Relaxed point defects in Ca3S2As2Ga2 (P63/mmc)

Each is one defect in a periodic cell, named by the atoms that it adds and removes. Nearby atoms may have rearranged, and its site needn't be the most stable one. Unless it was free, the lattice is the bulk crystal's, which may come from another functional.

One S vacancy (As28Ca42Ga28S27), relaxed in r2SCAN:
125
Lattice="-9.9911 -3.461 0 7.9929 -6.922 0 0 0 29.8897" pbc="T T T"
Ca -1.998 -10.38 0.005
Ca -3.993 -6.924 0.005
Ca -0.003 -6.924 0.005
Ca 3.998 -6.922 0.005
Ca -5.996 -3.459 0.005
Ca -1.999 -3.463 0.005
Ca 1.998 -3.461 0.007
S 1.994 -8.076 1.654
S -7.995 -4.612 1.654
S -3.994 -4.618 1.654
S -0.001 -4.617 1.654
S 4 -4.615 1.654
S -1.997 -1.15 1.654
Ca -0.007 -9.227 3.295
Ca -5.992 -5.771 3.297
Ca -1.997 -5.776 3.295
Ca 1.995 -5.77 3.297
Ca 6.001 -5.763 3.295
Ca -3.996 -2.307 3.296
Ca 0 -2.304 3.297
As -3.995 -6.922 5.219
As -0.001 -6.924 5.219
As 3.999 -6.92 5.214
As 7.992 -6.92 5.219
As -5.997 -3.46 5.214
As -1.998 -3.464 5.214
As 1.998 -3.461 5.221
Ga -1.998 -8.076 6.245
Ga 2 -8.074 6.24
Ga -7.994 -4.613 6.243
Ga -3.998 -4.614 6.24
Ga 0 -4.616 6.243
Ga 3.998 -4.614 6.243
Ga -1.998 -1.156 6.24
Ga -1.998 -8.076 8.69
Ga 1.999 -8.074 8.687
Ga -7.994 -4.614 8.689
Ga -3.998 -4.615 8.687
Ga 0 -4.616 8.689
Ga 3.997 -4.614 8.689
Ga -1.997 -1.155 8.687
As -3.997 -6.921 9.714
As 0.001 -6.922 9.714
As 3.998 -6.922 9.712
As -5.996 -3.46 9.712
As -1.999 -3.463 9.712
As 1.998 -3.461 9.712
As -0.001 0 9.714
Ca 0 -9.229 11.641
Ca -5.995 -5.768 11.64
Ca -1.998 -5.769 11.641
Ca 1.999 -5.768 11.64
Ca 5.995 -5.768 11.641
Ca -3.996 -2.307 11.64
Ca 0 -2.308 11.64
S -1.998 -8.076 13.29
S 1.998 -8.076 13.289
S -7.993 -4.615 13.289
S -3.996 -4.615 13.289
S 0 -4.615 13.289
S 3.997 -4.615 13.289
S -1.998 -1.154 13.289
Ca -3.996 -6.922 14.943
Ca 0 -6.922 14.943
Ca 3.997 -6.922 14.942
Ca -5.995 -3.461 14.942
Ca -1.998 -3.461 14.942
Ca 1.998 -3.461 14.942
Ca 0 0 14.943
S 0 -9.229 16.598
S -5.995 -5.768 16.598
S -1.998 -5.768 16.598
S 1.998 -5.768 16.598
S 5.995 -5.768 16.598
S -3.996 -2.307 16.598
S 0 -2.307 16.598
Ca -1.998 -8.076 18.245
Ca 1.998 -8.076 18.245
Ca -7.993 -4.615 18.245
Ca -3.997 -4.615 18.245
Ca 0 -4.615 18.245
Ca 3.996 -4.615 18.245
Ca -1.998 -1.154 18.245
As -3.996 -6.922 20.174
As 0 -6.922 20.174
As 3.997 -6.922 20.175
As -5.995 -3.461 20.175
As -1.998 -3.461 20.175
As 1.998 -3.461 20.175
As 0 0 20.174
Ga 0 -9.229 21.199
Ga -5.995 -5.768 21.199
Ga -1.998 -5.769 21.199
Ga 1.998 -5.768 21.199
Ga 5.995 -5.768 21.199
Ga -3.996 -2.307 21.199
Ga 0 -2.307 21.199
Ga 0 -9.229 23.645
Ga -5.995 -5.769 23.646
Ga -1.999 -5.768 23.645
Ga 1.998 -5.768 23.646
Ga 5.995 -5.769 23.645
Ga -3.996 -2.307 23.646
Ga 0.001 -2.307 23.646
As -3.997 -6.922 24.67
As 0 -6.921 24.67
As 3.996 -6.922 24.671
As -5.995 -3.461 24.671
As -1.998 -3.461 24.671
As 1.998 -3.461 24.672
As 0.001 0 24.67
Ca -1.998 -8.076 26.599
Ca 1.998 -8.076 26.596
Ca -7.991 -4.615 26.598
Ca -3.996 -4.615 26.596
Ca -0.001 -4.613 26.598
Ca 3.995 -4.617 26.598
Ca -1.999 -1.153 26.596
S -0.002 -9.229 28.245
S -5.988 -5.773 28.248
S -1.998 -5.77 28.245
S 1.991 -5.772 28.248
S 5.996 -5.767 28.245
S -3.996 -2.307 28.242
S 0.001 -2.299 28.248
